Relaxed surfaces of TiS (P-6m2)

Miller indices refer to the conventional cell with roughly a = 3.3 Å, c = 3.2 Å. A slab's termination, or an adsorbate's site, needn't be the most stable one. Unless it was free, the lattice is the bulk crystal's, which may come from another functional.

A (11-20) slab (6 S and 6 Ti atoms), relaxed in r2SCAN:
12
Lattice="3.2117 0 0 0 5.6565 0 0 0 22.8645" pbc="T T F"
S 1.606 0.905 7.147
Ti 0 2.574 7.732
Ti 0 0.104 8.958
S 1.606 3.865 8.968
S 1.606 0.99 10.627
Ti 0 2.877 10.612
S 1.606 3.818 12.237
Ti 0 0.048 12.252
S 1.606 1.037 13.896
Ti 0 2.932 13.906
Ti 0 5.402 15.132
S 1.606 3.733 15.718

A (11-20) slab with Cl added as an adsorbate (1 Cl, 12 S and 12 Ti atoms), relaxed in r2SCAN with the first 12 atoms held:
25
Lattice="-6.4234 0 0 -3.2117 -5.6565 0 0 0 22.8645" pbc="T T F"
S -8.029 -4.752 5.897
S -4.818 -4.752 5.897
Ti -6.423 -3.083 6.482
Ti -3.212 -3.083 6.482
Ti -6.423 -5.552 7.708
Ti -3.212 -5.552 7.708
S -4.818 -1.792 7.718
S -1.606 -1.792 7.718
S -8.029 -4.667 9.377
S -4.818 -4.667 9.377
Ti -6.423 -2.78 9.362
Ti -3.212 -2.78 9.362
Ti -6.422 -5.601 11.004
Ti -3.213 -5.601 11.004
S -4.818 -1.831 10.989
S -1.606 -1.822 10.986
S -8.029 -4.625 12.596
Ti -6.438 -2.734 12.634
Ti -3.197 -2.734 12.634
S -4.818 -4.658 12.677
Ti -6.308 -0.08 14.129
Ti -3.327 -0.08 14.129
S -4.818 -1.99 14.301
S -1.606 -1.768 14.376
Cl -8.029 -4.853 15.874

A (11-20) slab with Cl added as an adsorbate (1 Cl, 12 S and 12 Ti atoms), relaxed in r2SCAN with the first 12 atoms held:
25
Lattice="-6.4234 0 0 -3.2117 -5.6565 0 0 0 22.8645" pbc="T T F"
S -8.029 -4.752 5.897
S -4.818 -4.752 5.897
Ti -6.423 -3.083 6.482
Ti -3.212 -3.083 6.482
Ti -6.423 -5.552 7.708
Ti -3.212 -5.552 7.708
S -4.818 -1.792 7.718
S -1.606 -1.792 7.718
S -8.029 -4.667 9.377
S -4.818 -4.667 9.377
Ti -6.423 -2.78 9.362
Ti -3.212 -2.78 9.362
Ti -6.424 -5.614 11.016
Ti -3.212 -5.599 10.982
S -4.832 -1.832 10.988
S -1.591 -1.832 10.988
S -8.049 -4.642 12.643
S -4.798 -4.642 12.644
Ti -3.212 -2.717 12.627
Ti -6.424 -2.746 12.661
Ti -3.212 -0.207 13.968
Ti -6.423 -0.056 14.166
S -4.851 -1.897 14.368
S -1.573 -1.895 14.368
Cl -3.203 -4.67 16.138

A (11-20) slab with OH added as an adsorbate (1 H, 1 O, 12 S and 12 Ti atoms), relaxed in r2SCAN with the first 12 atoms held:
26
Lattice="-6.4234 0 0 -3.2117 -5.6565 0 0 0 22.8645" pbc="T T F"
S -8.029 -4.752 5.897
S -4.818 -4.752 5.897
Ti -6.423 -3.083 6.482
Ti -3.212 -3.083 6.482
Ti -6.423 -5.552 7.708
Ti -3.212 -5.552 7.708
S -4.818 -1.792 7.718
S -1.606 -1.792 7.718
S -8.029 -4.667 9.377
S -4.818 -4.667 9.377
Ti -6.423 -2.78 9.362
Ti -3.212 -2.78 9.362
Ti -6.417 -5.603 10.999
Ti -3.217 -5.603 10.999
S -4.817 -1.834 10.994
S -1.606 -1.821 10.992
S -8.029 -4.621 12.557
Ti -6.439 -2.737 12.642
Ti -3.195 -2.737 12.642
S -4.817 -4.672 12.696
Ti -6.258 -0.054 14.149
Ti -3.376 -0.054 14.148
S -4.817 -2.001 14.32
S -1.605 -1.774 14.431
O -8.029 -4.972 15.414
H -8.029 -4.002 15.485

A (11-20) slab with OH added as an adsorbate (1 H, 1 O, 12 S and 12 Ti atoms), relaxed in r2SCAN with the first 12 atoms held:
26
Lattice="-6.4234 0 0 -3.2117 -5.6565 0 0 0 22.8645" pbc="T T F"
S -8.029 -4.752 5.897
S -4.818 -4.752 5.897
Ti -6.423 -3.083 6.482
Ti -3.212 -3.083 6.482
Ti -6.423 -5.552 7.708
Ti -3.212 -5.552 7.708
S -4.818 -1.792 7.718
S -1.606 -1.792 7.718
S -8.029 -4.667 9.377
S -4.818 -4.667 9.377
Ti -6.423 -2.78 9.362
Ti -3.212 -2.78 9.362
Ti -6.423 -5.618 11.016
Ti -3.212 -5.599 10.978
S -4.836 -1.835 10.992
S -1.587 -1.835 10.992
S -8.054 -4.645 12.642
S -4.792 -4.643 12.64
Ti -3.212 -2.713 12.623
Ti -6.422 -2.762 12.664
Ti -3.208 -0.218 13.932
Ti -6.427 -0.04 14.182
S -4.849 -1.904 14.396
S -1.572 -1.91 14.391
O -3.257 -4.732 15.705
H -3.315 -3.83 16.029

A (11-20) slab (12 S and 12 Ti atoms), relaxed in r2SCAN with the first 12 atoms held:
24
Lattice="-6.4234 0 0 -3.2117 -5.6565 0 0 0 22.8645" pbc="T T F"
S -8.029 -4.752 5.897
S -4.818 -4.752 5.897
Ti -6.423 -3.083 6.482
Ti -3.212 -3.083 6.482
Ti -6.423 -5.552 7.708
Ti -3.212 -5.552 7.708
S -4.818 -1.792 7.718
S -1.606 -1.792 7.718
S -8.029 -4.667 9.377
S -4.818 -4.667 9.377
Ti -6.423 -2.78 9.362
Ti -3.212 -2.78 9.362
Ti -6.423 -5.61 11.001
Ti -3.212 -5.61 11.001
S -4.817 -1.839 10.988
S -1.606 -1.839 10.988
S -8.029 -4.622 12.646
S -4.817 -4.622 12.645
Ti -6.423 -2.727 12.656
Ti -3.211 -2.727 12.656
Ti -6.423 -0.258 13.881
Ti -3.211 -0.258 13.881
S -4.817 -1.927 14.469
S -1.605 -1.927 14.468
